Relaxed structures from a DFT study of interstitial O next to interstitial O in Si (Fd-3m)

They can include metastable forms and reference structures, such as a clean host or a free molecule. Learned potentials proposed many of the starting structures, and made any amorphous part.

A periodic cell (O2Si256), relaxed in HSE06:
258
Lattice="-10.8781 10.8781 10.8781 10.8781 -10.8781 10.8781 10.8781 10.8781 -10.8781" pbc="T T T"
Si 10.878 8.159 -8.16
Si 8.159 10.877 -8.161
Si 9.521 6.805 -6.797
Si 12.236 9.515 -6.799
Si 9.518 12.235 -6.8
Si 10.877 5.439 -5.441
Si 5.454 5.468 -5.422
Si 8.167 8.171 -5.44
Si 13.596 8.155 -5.442
Si 8.156 13.596 -5.442
Si 9.519 4.081 -4.078
Si 6.813 6.822 -4.072
Si 12.237 6.795 -4.083
Si 9.521 9.526 -4.081
Si 6.774 12.241 -4.102
Si 4.079 14.961 -4.081
Si 4.128 4.25 -3.909
Si 8.12 10.878 -2.754
Si 5.454 2.737 -2.691
Si 10.877 2.718 -2.72
Si 8.159 5.441 -2.717
Si 13.598 5.427 -2.732
Si 5.43 8.168 -2.718
Si 10.876 8.154 -2.725
Si 2.719 10.883 -2.72
Si 5.437 13.601 -2.721
Si 2.706 5.539 -2.62
Si 4.085 1.364 -1.355
Si 9.521 1.361 -1.354
Si 20.394 1.359 -1.354
Si 12.237 4.076 -1.363
Si 17.683 4.067 -1.37
Si 9.516 6.8 -1.359
Si 14.969 6.776 -1.383
Si 1.362 9.528 -1.356
Si 6.785 9.525 -1.366
Si 12.235 9.515 -1.372
Si 4.077 12.243 -1.36
Si 9.46 12.243 -1.412
Si 1.363 4.083 -1.348
Si 6.813 4.086 -1.337
Si 4.081 6.864 -1.295
Si 10.778 10.85 -0.086
Si 10.878 -0.001 0
Si 16.313 -0.001 0.002
Si 2.72 2.716 0.004
Si 8.167 2.719 0.013
Si 13.596 2.717 -0.004
Si 0.008 5.435 0.009
Si 5.43 5.441 0.01
Si 10.876 5.434 -0.004
Si 16.327 5.421 -0.011
Si 8.13 8.147 -0.011
Si 13.6 8.127 -0.032
Si 2.715 8.203 0.044
Si 0.001 10.884 0
Si 5.435 10.886 0.003
Si 2.717 13.602 -0.001
Si 9.477 9.504 1.345
Si 1.367 1.345 1.358
Si 6.798 1.357 1.361
Si 12.236 1.36 1.356
Si 17.676 1.358 1.36
Si -1.331 4.051 1.361
Si 4.074 4.076 1.365
Si 9.521 4.078 1.367
Si 14.96 4.074 1.354
Si 1.362 6.803 1.369
Si 6.784 6.793 1.366
Si 12.235 6.787 1.356
Si -1.352 9.515 1.356
Si 4.081 9.547 1.389
Si 1.358 12.243 1.362
Si 6.796 12.243 1.359
Si 4.077 14.96 1.357
Si 1.358 17.677 1.357
Si 5.435 -2.717 2.719
Si 2.72 -0.011 2.719
Si 8.159 -0.002 2.718
Si 13.598 0 2.708
Si 0.018 2.7 2.722
Si 5.425 2.704 2.719
Si 10.88 2.718 2.721
Si 16.317 2.718 2.718
Si -2.673 5.395 2.725
Si 2.719 5.439 2.725
Si 8.12 5.405 2.719
Si 13.597 5.43 2.714
Si 10.778 8.073 2.691
Si 0.001 8.159 2.725
Si 5.435 8.162 2.727
Si -2.713 10.873 2.714
Si 2.715 10.896 2.737
Si 8.15 10.879 2.72
Si -0.004 13.6 2.72
Si 5.436 13.601 2.718
Si -2.716 16.327 2.724
Si 2.717 16.317 2.717
Si 9.516 -4.074 4.078
Si 14.963 -4.074 4.083
Si 6.798 -1.359 4.077
Si 12.245 -1.361 4.064
Si 17.676 -1.358 4.076
Si 4.07 1.35 4.081
Si 9.518 1.359 4.077
Si 14.948 1.362 4.07
Si -4.079 4.077 4.077
Si 1.36 4.078 4.082
Si 6.774 4.057 4.082
Si 12.237 4.077 4.081
Si 9.46 6.747 4.084
Si -1.359 6.801 4.083
Si 4.077 6.799 4.085
Si 12.047 9.388 4.115
Si 1.358 9.521 4.085
Si 6.796 9.518 4.084
Si -1.362 12.238 4.079
Si 4.08 12.247 4.088
Si 9.509 12.24 4.081
Si -4.07 14.972 4.088
Si 1.358 14.958 4.078
Si 4.078 17.675 4.076
Si 10.877 -5.43 5.44
Si 8.161 -2.716 5.435
Si 13.598 -2.715 5.435
Si 0.002 0.002 5.437
Si 5.439 -0.002 5.437
Si 10.896 0.003 5.42
Si 16.302 0 5.423
Si 2.72 2.72 5.44
Si 8.156 2.717 5.437
Si 13.598 2.721 5.44
Si -0.001 5.44 5.44
Si 5.437 5.438 5.443
Si 10.873 5.435 5.437
Si -2.727 8.166 5.435
Si 2.717 8.158 5.443
Si 8.157 8.163 5.446
Si -5.426 10.887 5.449
Si -0.004 10.878 5.441
Si 5.436 10.877 5.442
Si -2.717 13.6 5.442
Si 2.716 13.599 5.44
Si 5.438 16.313 5.432
Si 10.857 10.897 5.469
Si 6.805 -4.089 6.786
Si 12.241 -4.067 6.802
Si 4.082 -1.366 6.793
Si 9.547 -1.358 6.77
Si 14.952 -1.355 6.795
Si 1.359 1.361 6.796
Si 6.799 1.358 6.796
Si 12.238 1.362 6.797
Si -1.363 4.081 6.796
Si 4.079 4.078 6.802
Si 9.515 4.077 6.8
Si -4.084 6.803 6.794
Si 1.358 6.797 6.802
Si 6.797 6.8 6.803
Si 12.242 6.802 6.785
Si -1.365 9.52 6.8
Si 4.077 9.516 6.802
Si 9.505 9.532 6.821
Si -4.07 12.247 6.813
Si 1.358 12.237 6.799
Si 6.797 12.235 6.799
Si 4.081 14.952 6.793
Si 5.449 -2.73 8.14
Si 2.719 -0.005 8.149
Si 8.206 0.005 8.114
Si -5.453 8.164 8.144
Si 10.877 -8.158 8.167
Si 8.164 -5.443 8.154
Si 10.887 -2.711 8.154
Si -0.005 2.718 8.154
Si 5.437 2.715 8.161
Si 10.877 2.721 8.159
Si -2.723 5.442 8.156
Si 2.715 5.434 8.161
Si 8.155 5.437 8.161
Si 13.593 5.442 8.153
Si -0.004 8.158 8.159
Si 5.433 8.154 8.163
Si 10.881 8.161 8.152
Si -8.159 10.889 8.163
Si -2.716 10.883 8.168
Si 2.717 10.876 8.159
Si 8.143 10.879 8.175
Si 5.438 13.591 8.154
Si 6.883 -1.388 9.438
Si 9.542 -4.091 9.507
Si 4.088 1.335 9.514
Si 9.519 1.364 9.52
Si -4.081 4.084 9.519
Si 1.364 4.065 9.522
Si 6.794 4.075 9.522
Si 12.236 4.083 9.516
Si -6.804 6.802 9.511
Si -1.358 6.794 9.518
Si 4.074 6.792 9.522
Si 9.52 6.799 9.514
Si -4.086 9.517 9.51
Si 1.358 9.516 9.518
Si 6.789 9.514 9.526
Si 4.078 12.235 9.517
Si 5.548 -0.031 10.766
Si 8.161 -8.162 10.882
Si 8.191 -2.736 10.862
Si -2.721 2.727 10.882
Si 2.716 2.688 10.882
Si 8.151 2.716 10.885
Si -5.445 5.444 10.873
Si 0.003 5.433 10.88
Si 5.425 5.424 10.883
Si 10.874 5.439 10.877
Si -8.161 8.159 10.875
Si -2.724 8.157 10.872
Si 2.717 8.156 10.878
Si 8.154 8.152 10.877
Si -5.437 10.876 10.878
Si 10.876 10.873 10.877
Si 4.336 -1.545 12.052
Si 1.168 1.395 12.107
Si 6.883 -4.159 12.209
Si 6.794 1.34 12.235
Si 9.513 4.081 12.239
Si -4.089 6.807 12.234
Si 1.36 6.796 12.239
Si 6.792 6.791 12.236
Si -6.799 9.516 12.235
Si -1.363 9.517 12.233
Si 4.079 9.516 12.236
Si 9.515 9.514 12.236
Si -1.373 4.101 12.252
Si 4.064 4.065 12.252
O 3.663 -0.492 13.104
Si 5.548 -2.831 13.566
Si 2.229 0.03 13.627
Si 5.453 2.73 13.606
Si -0.022 2.75 13.616
Si 2.719 5.443 13.608
Si -2.735 5.456 13.598
Si -0.002 8.158 13.592
Si 5.441 8.159 13.595
O 2.698 1.125 14.72
Si 4.088 -4.083 14.932
Si 6.794 -1.362 14.937
Si -4.081 4.08 14.954
Si 1.386 4.089 14.993
Si 4.168 1.653 15.25
Si 5.437 -5.437 16.312
Si 2.716 -2.715 16.286
Si -2.724 2.722 16.319
Si 2.764 2.952 16.549
Si 4.064 -1.345 17.663
Si 1.386 1.395 17.687
Si -1.355 4.078 17.675
Si 1.36 -1.359 20.393

A periodic cell (O2Si256), relaxed in DD-r2SCAN (8.5% exact exchange):
258
Lattice="-10.8755 10.8755 10.8755 10.8755 -10.8755 10.8755 10.8755 10.8755 -10.8755" pbc="T T T"
Si 10.877 8.156 -8.158
Si 8.158 10.874 -8.159
Si 9.52 6.803 -6.796
Si 6.798 9.517 -6.8
Si 12.234 9.512 -6.797
Si 10.875 5.437 -5.439
Si 5.455 5.467 -5.42
Si 8.166 8.169 -5.438
Si 13.594 8.152 -5.44
Si 8.155 13.592 -5.44
Si 9.518 4.08 -4.077
Si 6.813 6.82 -4.071
Si 12.236 6.793 -4.081
Si 9.52 9.524 -4.079
Si 6.774 12.238 -4.101
Si 4.079 14.957 -4.08
Si 4.129 4.249 -3.908
Si 8.12 10.875 -2.752
Si 5.455 2.736 -2.689
Si 10.875 2.717 -2.719
Si 8.159 5.44 -2.716
Si 13.597 5.426 -2.73
Si 5.43 8.166 -2.717
Si 10.874 8.152 -2.724
Si 2.72 10.88 -2.719
Si 5.437 13.598 -2.72
Si 2.707 5.537 -2.619
Si 4.085 1.363 -1.355
Si 9.52 1.361 -1.353
Si 20.39 1.358 -1.354
Si 12.236 4.075 -1.363
Si 17.68 4.066 -1.369
Si 9.515 6.798 -1.359
Si 14.966 6.775 -1.381
Si 1.363 9.525 -1.355
Si 6.784 9.523 -1.365
Si 12.233 9.513 -1.371
Si 4.077 12.24 -1.36
Si 9.459 12.239 -1.411
Si 1.364 4.082 -1.347
Si 6.813 4.085 -1.336
Si 4.081 6.862 -1.295
Si 10.777 10.847 -0.085
Si 10.877 -0.002 0
Si 16.31 -0.001 0.002
Si 2.721 2.715 0.004
Si 8.166 2.718 0.013
Si 13.594 2.716 -0.004
Si 0.01 5.433 0.009
Si 5.43 5.44 0.01
Si 10.874 5.433 -0.004
Si 16.325 5.419 -0.011
Si 8.129 8.145 -0.011
Si 13.598 8.128 -0.029
Si 2.715 8.2 0.044
Si 0.002 10.881 0.001
Si 5.435 10.883 0.003
Si 2.717 13.598 -0.001
Si -0.001 21.745 -0.001
Si 9.476 9.501 1.345
Si 1.368 1.344 1.358
Si 6.798 1.356 1.361
Si 12.234 1.359 1.356
Si 17.673 1.357 1.36
Si -1.33 4.05 1.361
Si 4.074 4.074 1.365
Si 9.52 4.077 1.367
Si 14.957 4.073 1.353
Si 1.363 6.801 1.369
Si 6.784 6.791 1.366
Si 12.233 6.785 1.356
Si -1.351 9.512 1.356
Si 4.081 9.545 1.388
Si 1.359 12.24 1.362
Si 6.796 12.24 1.359
Si 4.077 14.957 1.357
Si 1.359 17.672 1.357
Si 5.435 -2.717 2.718
Si 2.72 -0.011 2.719
Si 8.158 -0.002 2.718
Si 13.596 0 2.708
Si 0.019 2.699 2.722
Si 5.424 2.703 2.719
Si 10.879 2.717 2.72
Si 16.314 2.717 2.717
Si -2.671 5.394 2.724
Si 2.72 5.437 2.724
Si 8.12 5.404 2.719
Si 13.595 5.428 2.713
Si 10.777 8.071 2.691
Si 0.002 8.157 2.725
Si 5.435 8.159 2.727
Si -2.712 10.87 2.714
Si 2.716 10.893 2.737
Si 8.149 10.876 2.72
Si -0.003 13.597 2.719
Si 5.436 13.597 2.718
Si -2.714 16.322 2.724
Si 2.717 16.313 2.717
Si 9.515 -4.073 4.077
Si 14.961 -4.074 4.082
Si 6.797 -1.36 4.077
Si 12.243 -1.361 4.064
Si 4.07 1.35 4.08
Si -1.358 1.357 4.077
Si 9.517 1.358 4.076
Si 14.946 1.361 4.069
Si -4.076 4.076 4.076
Si 1.361 4.077 4.081
Si 6.774 4.056 4.081
Si 12.235 4.076 4.08
Si 9.459 6.745 4.083
Si -1.358 6.799 4.082
Si 4.077 6.797 4.084
Si 12.047 9.385 4.111
Si 1.359 9.518 4.084
Si 6.796 9.515 4.084
Si -1.361 12.234 4.078
Si 4.08 12.244 4.087
Si 9.508 12.237 4.08
Si -4.069 14.967 4.087
Si 1.359 14.954 4.077
Si 4.078 17.671 4.075
Si 10.875 -5.429 5.439
Si 8.16 -2.715 5.434
Si 13.596 -2.715 5.434
Si 0.003 0.001 5.436
Si 5.439 -0.002 5.436
Si 10.895 0.002 5.419
Si 16.3 0 5.422
Si 2.721 2.719 5.439
Si 8.155 2.716 5.436
Si 13.596 2.72 5.438
Si 0 5.438 5.439
Si 5.437 5.436 5.442
Si 10.871 5.433 5.436
Si -2.726 8.164 5.434
Si 2.717 8.156 5.442
Si 8.156 8.16 5.445
Si -5.425 10.885 5.446
Si -0.003 10.876 5.44
Si 5.436 10.874 5.441
Si -2.715 13.597 5.44
Si 2.717 13.596 5.44
Si 5.438 16.309 5.431
Si 6.805 -4.089 6.785
Si 12.239 -4.066 6.801
Si 4.082 -1.366 6.792
Si 9.546 -1.358 6.769
Si 14.949 -1.355 6.794
Si 1.36 1.36 6.795
Si 6.799 1.357 6.795
Si 12.236 1.362 6.796
Si -1.362 4.08 6.795
Si 4.079 4.076 6.801
Si 9.514 4.076 6.799
Si -4.082 6.801 6.792
Si 1.359 6.795 6.801
Si 6.796 6.798 6.802
Si 12.241 6.801 6.783
Si -1.364 9.518 6.798
Si 4.077 9.513 6.8
Si 9.505 9.53 6.818
Si -4.069 12.243 6.811
Si 1.359 12.234 6.798
Si 6.797 12.231 6.798
Si 4.081 14.948 6.792
Si 5.449 -2.73 8.139
Si 2.719 -0.006 8.147
Si 8.205 0.005 8.113
Si -5.451 8.162 8.141
Si 10.875 -8.156 8.166
Si 8.163 -5.442 8.153
Si 10.885 -2.71 8.153
Si -0.004 2.717 8.153
Si 5.436 2.713 8.159
Si 10.876 2.72 8.157
Si -2.721 5.44 8.154
Si 2.715 5.432 8.159
Si 8.154 5.435 8.159
Si 13.591 5.44 8.151
Si -0.003 8.156 8.157
Si 5.433 8.152 8.162
Si 10.88 8.159 8.15
Si -8.156 10.886 8.16
Si -2.714 10.88 8.166
Si 2.717 10.873 8.157
Si 8.143 10.876 8.173
Si 5.438 13.588 8.152
Si 6.882 -1.389 9.436
Si 9.541 -4.09 9.504
Si 4.088 1.333 9.512
Si 9.518 1.363 9.518
Si -4.079 4.083 9.517
Si 1.366 4.063 9.52
Si 6.793 4.073 9.52
Si 12.234 4.082 9.514
Si -6.801 6.801 9.509
Si -1.357 6.792 9.516
Si 4.075 6.79 9.52
Si 9.519 6.797 9.511
Si -9.514 9.517 9.513
Si -4.083 9.514 9.508
Si 1.359 9.513 9.516
Si 6.789 9.512 9.524
Si 4.078 12.232 9.514
Si 5.548 -0.032 10.764
Si 8.16 -8.161 10.879
Si 8.19 -2.735 10.859
Si -2.719 2.726 10.879
Si 2.717 2.686 10.881
Si 8.15 2.715 10.883
Si -5.442 5.443 10.871
Si 0.004 5.431 10.878
Si 5.425 5.422 10.881
Si 10.873 5.437 10.875
Si 8.154 8.15 10.874
Si -8.158 8.157 10.873
Si -2.722 8.155 10.869
Si 2.718 8.153 10.876
Si -5.435 10.873 10.875
Si 4.336 -1.543 12.052
Si 1.171 1.392 12.104
Si 6.882 -4.158 12.206
Si 6.792 1.339 12.233
Si -1.371 4.099 12.249
Si 9.512 4.079 12.237
Si -4.087 6.805 12.231
Si 1.361 6.794 12.236
Si 6.792 6.789 12.234
Si -6.796 9.514 12.233
Si -1.362 9.514 12.23
Si 4.079 9.514 12.233
Si 9.514 9.511 12.234
Si 4.064 4.063 12.25
O 3.669 -0.49 13.105
Si 5.548 -2.831 13.562
Si 2.233 0.028 13.623
Si -0.019 2.748 13.613
Si 5.45 2.727 13.604
Si 2.719 5.441 13.606
Si -2.732 5.454 13.595
Si -0.001 8.156 13.589
Si 5.441 8.156 13.592
O 2.699 1.121 14.716
Si 4.088 -4.082 14.928
Si 6.792 -1.361 14.933
Si -4.079 4.078 14.951
Si 1.387 4.088 14.99
Si 4.164 1.652 15.246
Si 5.436 -5.435 16.308
Si 2.717 -2.714 16.281
Si -0.019 0.018 16.342
Si -2.722 2.721 16.315
Si 2.765 2.953 16.547
Si 4.064 -1.345 17.657
Si 1.387 1.395 17.683
Si -1.353 4.077 17.671

A periodic cell (O2Si256), relaxed in r2SCAN:
258
Lattice="-10.8885 10.8885 10.8885 10.8885 -10.8885 10.8885 10.8885 10.8885 -10.8885" pbc="T T T"
Si 10.89 8.166 -8.168
Si 8.168 10.887 -8.168
Si 9.531 6.811 -6.804
Si 12.249 9.523 -6.806
Si 10.888 5.444 -5.446
Si 5.461 5.474 -5.427
Si 8.176 8.179 -5.445
Si 13.611 8.162 -5.447
Si 8.165 13.608 -5.447
Si 9.529 4.085 -4.082
Si 6.821 6.828 -4.076
Si 12.25 6.801 -4.086
Si 9.531 9.535 -4.084
Si 6.782 12.252 -4.106
Si 4.084 14.975 -4.085
Si 4.135 4.254 -3.912
Si 8.129 10.888 -2.756
Si 5.461 2.739 -2.692
Si 10.888 2.72 -2.722
Si 8.169 5.446 -2.72
Si 13.613 5.433 -2.733
Si 5.436 8.176 -2.72
Si 10.887 8.162 -2.727
Si 2.723 10.893 -2.722
Si 5.443 13.614 -2.723
Si 2.711 5.544 -2.622
Si 4.09 1.365 -1.356
Si 9.531 1.362 -1.355
Si 20.414 1.36 -1.355
Si 12.25 4.08 -1.365
Si 17.701 4.071 -1.371
Si 9.526 6.806 -1.36
Si 14.984 6.784 -1.382
Si 1.364 9.537 -1.357
Si 6.792 9.534 -1.367
Si 12.248 9.524 -1.373
Si 4.082 12.255 -1.361
Si 9.47 12.254 -1.413
Si 1.365 4.087 -1.349
Si 6.821 4.09 -1.338
Si 4.086 6.87 -1.296
Si 10.789 10.86 -0.085
Si 10.89 -0.002 0
Si 16.33 -0.001 0.002
Si 2.724 2.718 0.004
Si 8.176 2.721 0.013
Si 13.611 2.719 -0.004
Si 0.01 5.44 0.009
Si 5.436 5.446 0.01
Si 10.887 5.439 -0.004
Si 16.344 5.426 -0.011
Si 13.614 8.138 -0.028
Si 2.719 8.21 0.044
Si 8.139 8.155 -0.011
Si 0.002 10.894 0.001
Si 5.441 10.896 0.003
Si 2.72 13.614 -0.001
Si -0.001 21.771 -0.001
Si 9.487 9.512 1.346
Si 1.369 1.346 1.36
Si 6.806 1.358 1.363
Si 12.249 1.36 1.357
Si 17.694 1.359 1.361
Si -1.331 4.055 1.362
Si 4.079 4.079 1.366
Si 9.531 4.082 1.369
Si 14.975 4.078 1.355
Si 1.364 6.81 1.371
Si 6.792 6.799 1.368
Si 12.248 6.793 1.358
Si -1.352 9.523 1.357
Si 4.085 9.556 1.39
Si 1.361 12.255 1.364
Si 6.804 12.255 1.361
Si 4.082 14.974 1.359
Si 1.36 17.693 1.359
Si 5.441 -2.72 2.721
Si 2.723 -0.012 2.722
Si 8.168 -0.002 2.721
Si 13.612 0 2.711
Si 0.019 2.703 2.725
Si 5.431 2.706 2.722
Si 10.892 2.72 2.724
Si 16.334 2.72 2.72
Si -2.674 5.4 2.727
Si 2.723 5.444 2.727
Si 8.129 5.41 2.722
Si 13.611 5.435 2.717
Si 10.789 8.081 2.694
Si 0.002 8.167 2.728
Si 5.441 8.169 2.73
Si -2.715 10.883 2.717
Si 2.719 10.906 2.74
Si 8.159 10.889 2.723
Si -0.003 13.613 2.723
Si 5.442 13.613 2.721
Si -2.718 16.341 2.727
Si 2.72 16.333 2.72
Si 9.526 -4.078 4.082
Si 14.979 -4.079 4.087
Si 6.805 -1.361 4.081
Si 12.258 -1.363 4.068
Si 17.694 -1.36 4.08
Si -1.36 1.358 4.082
Si 4.075 1.351 4.085
Si 9.529 1.36 4.081
Si 14.963 1.362 4.074
Si -4.081 4.081 4.081
Si 1.362 4.081 4.086
Si 6.782 4.06 4.086
Si 12.25 4.08 4.084
Si -1.359 6.807 4.087
Si 4.082 6.805 4.089
Si 9.47 6.753 4.088
Si 12.061 9.396 4.116
Si 1.361 9.53 4.089
Si 6.804 9.527 4.089
Si -1.362 12.249 4.083
Si 4.085 12.258 4.092
Si 9.52 12.251 4.085
Si -4.074 14.985 4.092
Si 1.36 14.972 4.082
Si 4.083 17.692 4.08
Si 10.888 -5.435 5.445
Si 8.17 -2.719 5.44
Si 13.612 -2.718 5.44
Si 0.003 0.001 5.443
Si 5.445 -0.002 5.443
Si 10.908 0.002 5.425
Si 16.319 0 5.429
Si 2.724 2.722 5.446
Si 8.165 2.719 5.442
Si 13.613 2.723 5.445
Si 0 5.445 5.446
Si 5.443 5.443 5.448
Si 10.884 5.44 5.442
Si -2.729 8.173 5.44
Si 2.72 8.165 5.448
Si -0.003 10.889 5.447
Si 5.442 10.887 5.447
Si -2.719 13.613 5.447
Si 2.72 13.612 5.446
Si 5.444 16.328 5.438
Si 8.166 8.17 5.452
Si -5.432 10.898 5.452
Si 6.813 -4.093 6.793
Si 12.254 -4.071 6.809
Si 4.086 -1.367 6.8
Si 9.557 -1.36 6.777
Si 14.967 -1.356 6.802
Si 1.361 1.362 6.803
Si 6.807 1.358 6.803
Si 12.251 1.363 6.804
Si -1.363 4.085 6.803
Si 4.084 4.081 6.809
Si 9.525 4.08 6.807
Si -4.087 6.809 6.801
Si 1.36 6.803 6.809
Si 6.804 6.806 6.81
Si 12.256 6.809 6.791
Si -1.365 9.529 6.806
Si 4.082 9.525 6.808
Si 9.516 9.541 6.826
Si 1.36 12.248 6.806
Si 6.805 12.246 6.806
Si -4.074 12.258 6.819
Si 4.086 14.966 6.8
Si 5.455 -2.733 8.148
Si 8.215 0.005 8.122
Si 10.888 -8.166 8.176
Si 8.173 -5.448 8.162
Si 10.898 -2.713 8.162
Si 2.723 -0.006 8.157
Si -0.004 2.72 8.162
Si 5.443 2.716 8.169
Si 10.889 2.723 8.167
Si -2.725 5.447 8.164
Si 2.718 5.438 8.169
Si 8.164 5.441 8.169
Si 13.607 5.447 8.161
Si -5.457 8.172 8.151
Si -0.003 8.166 8.166
Si 5.44 8.161 8.171
Si 10.893 8.168 8.16
Si -8.166 10.899 8.17
Si -2.718 10.893 8.175
Si 2.72 10.886 8.167
Si 8.153 10.889 8.182
Si 5.444 13.604 8.162
Si 6.891 -1.391 9.447
Si 9.552 -4.095 9.516
Si 4.093 1.334 9.524
Si 9.529 1.365 9.529
Si -4.084 4.087 9.528
Si 1.367 4.068 9.531
Si 6.801 4.078 9.532
Si 12.249 4.086 9.525
Si -6.809 6.809 9.52
Si -1.358 6.8 9.527
Si 4.079 6.798 9.531
Si 9.53 6.805 9.523
Si -9.526 9.528 9.524
Si -4.088 9.526 9.519
Si 1.36 9.525 9.527
Si 6.797 9.523 9.535
Si 4.083 12.246 9.526
Si 5.555 -0.032 10.776
Si 8.17 -8.171 10.892
Si 8.2 -2.739 10.872
Si -2.723 2.729 10.892
Si 2.721 2.689 10.893
Si 8.159 2.718 10.896
Si -5.449 5.449 10.884
Si 0.004 5.437 10.891
Si 5.431 5.428 10.894
Si 10.886 5.444 10.888
Si -8.167 8.166 10.886
Si -2.725 8.165 10.882
Si 2.721 8.163 10.889
Si 8.163 8.159 10.887
Si -5.441 10.886 10.888
Si 4.343 -1.545 12.066
Si 1.173 1.393 12.118
Si 6.891 -4.164 12.22
Si 6.8 1.34 12.248
Si -4.092 6.813 12.246
Si 6.8 6.797 12.248
Si -6.804 9.525 12.247
Si -1.364 9.526 12.245
Si 4.084 9.525 12.247
Si 9.525 9.522 12.248
Si -1.372 4.104 12.263
Si 4.069 4.067 12.265
Si 9.523 4.084 12.251
Si 1.363 6.802 12.251
O 3.679 -0.487 13.124
Si 5.555 -2.835 13.578
Si 2.235 0.028 13.638
Si 5.456 2.73 13.62
Si -0.019 2.751 13.629
Si 2.723 5.448 13.622
Si -2.735 5.46 13.611
Si -0.001 8.165 13.605
Si 5.447 8.166 13.608
O 2.698 1.124 14.735
Si 4.093 -4.087 14.945
Si 6.8 -1.363 14.951
Si -4.084 4.083 14.968
Si 1.388 4.093 15.008
Si 4.169 1.654 15.265
Si 5.443 -5.442 16.327
Si 2.721 -2.718 16.3
Si -2.725 2.724 16.335
Si -0.019 0.018 16.362
Si 2.767 2.957 16.568
Si 4.069 -1.346 17.678
Si 1.388 1.397 17.704
Si -1.355 4.081 17.692
